Relaxed crystal structures

Cu2ZnGeTe2S2 (C2), relaxed in r2SCAN:
{"group": "C2", "cell": {"a": 12.544, "b": 5.65, "c": 5.644, "beta": 115.85}, "sites": [["Cu", "4c", 0.2496, 0, 0.3044], ["Zn", "2a", 0, 0.4692, 0], ["Ge", "2b", 0, 0.0362, 0.5], ["Te", "4c", 0.1362, 0.7585, 0.8804], ["S", "4c", 0.1247, 0.2507, 0.3787]]}

Cu2CdSnTe2S2 (Fmm2), relaxed in r2SCAN:
{"group": "Fmm2", "cell": {"a": 8.354, "b": 8.372, "c": 11.64}, "sites": [["Cu", "8b", 0.25, 0.25, 0], ["Cd", "4a", 0, 0, 0.2077], ["Sn", "4a", 0, 0, 0.7189], ["Te", "8c", 0, 0.2478, 0.3699], ["S", "8d", 0.2376, 0, 0.5889]]}

Cu2CdSnTe2S2 (Fmm2), relaxed in r2SCANh:
{"group": "Fmm2", "cell": {"a": 8.333, "b": 8.399, "c": 11.612}, "sites": [["Cu", "8b", 0.25, 0.25, 0], ["Cd", "4a", 0, 0, 0.2071], ["Sn", "4a", 0, 0, 0.7194], ["Te", "8c", 0, 0.2484, 0.3679], ["S", "8d", 0.2357, 0, 0.5898]]}

AsTeS2 (P1), relaxed in r2SCAN:
{"group": "P1", "cell": {"a": 4.965, "b": 5.916, "c": 9.916, "alpha": 71.9, "beta": 104.99, "gamma": 90.77}, "sites": [["As", "1a", 0, 0, 0], ["As", "1a", 0.4594, 0.6033, 0.9333], ["Te", "1a", 0.2217, 0.0237, 0.373], ["Te", "1a", 0.2984, 0.5704, 0.5625], ["S", "1a", 0.0815, 0.6238, 0.7425], ["S", "1a", 0.1929, 0.6176, 0.0872], ["S", "1a", 0.5744, 0.9856, 0.8457], ["S", "1a", 0.8163, -0.0188, 0.1896]]}

Tl6Te3S (C2/m), relaxed in r2SCAN:
{"group": "C2/m", "cell": {"a": 14.793, "b": 7.065, "c": 6.694, "beta": 105.64}, "sites": [["Tl", "4i", 0.3767, 0, 0.7603], ["Tl", "8j", 0.1434, 0.2523, 0.7689], ["Te", "2a", 0, 0, 0], ["Te", "4i", 0.1664, 0, 0.3801], ["S", "2d", 0, 0.5, 0.5]]}

Tl6Te3S (P21/c), relaxed in r2SCAN:
{"group": "P2_1/c", "cell": {"a": 7.78, "b": 12.453, "c": 8.19, "beta": 75.85}, "sites": [["S", "2a", 0, 0, 0], ["Te", "2b", 0.5, 0, 0], ["Te", "4e", 0.5841, 0.399, -0.0069], ["Tl", "4e", 0.1663, 0.0457, 0.3049], ["Tl", "4e", 0.2754, 0.1637, 0.8419], ["Tl", "4e", 0.2422, 0.8293, 0.8974]]}

Hg4Te3S (P-4m2), relaxed in r2SCAN:
{"group": "P-4m2", "cell": {"a": 4.545, "c": 12.742}, "sites": [["Hg", "2g", 0, 0.5, 0.1327], ["Hg", "2g", 0, 0.5, 0.6042], ["Te", "1a", 0, 0, 0], ["Te", "2f", 0.5, 0.5, 0.2645], ["S", "1d", 0, 0, 0.5]]}

Hg4Te3S (I-42m), relaxed in r2SCAN:
{"group": "I-42m", "cell": {"a": 6.414, "c": 12.782}, "sites": [["S", "2a", 0, 0, 0], ["Te", "2b", 0, 0, 0.5], ["Te", "4d", 0, 0.5, 0.25], ["Hg", "8i", 0.2329, 0.2329, 0.1184]]}

AsTeS2 (P1), relaxed in r2SCAN:
{"group": "P1", "cell": {"a": 4.963, "b": 5.737, "c": 10.007, "alpha": 76.29, "beta": 110, "gamma": 96.05}, "sites": [["As", "1a", 0, 0, 0], ["As", "1a", 0.3917, 0.5941, 0.9137], ["Te", "1a", 0.279, -0.0478, 0.3974], ["Te", "1a", 0.1717, 0.5083, 0.5451], ["S", "1a", -0.013, 0.6102, 0.7171], ["S", "1a", 0.1526, 0.6173, 0.068], ["S", "1a", 0.5447, 0.9772, 0.8425], ["S", "1a", 0.8461, -0.0078, 0.1903]]}
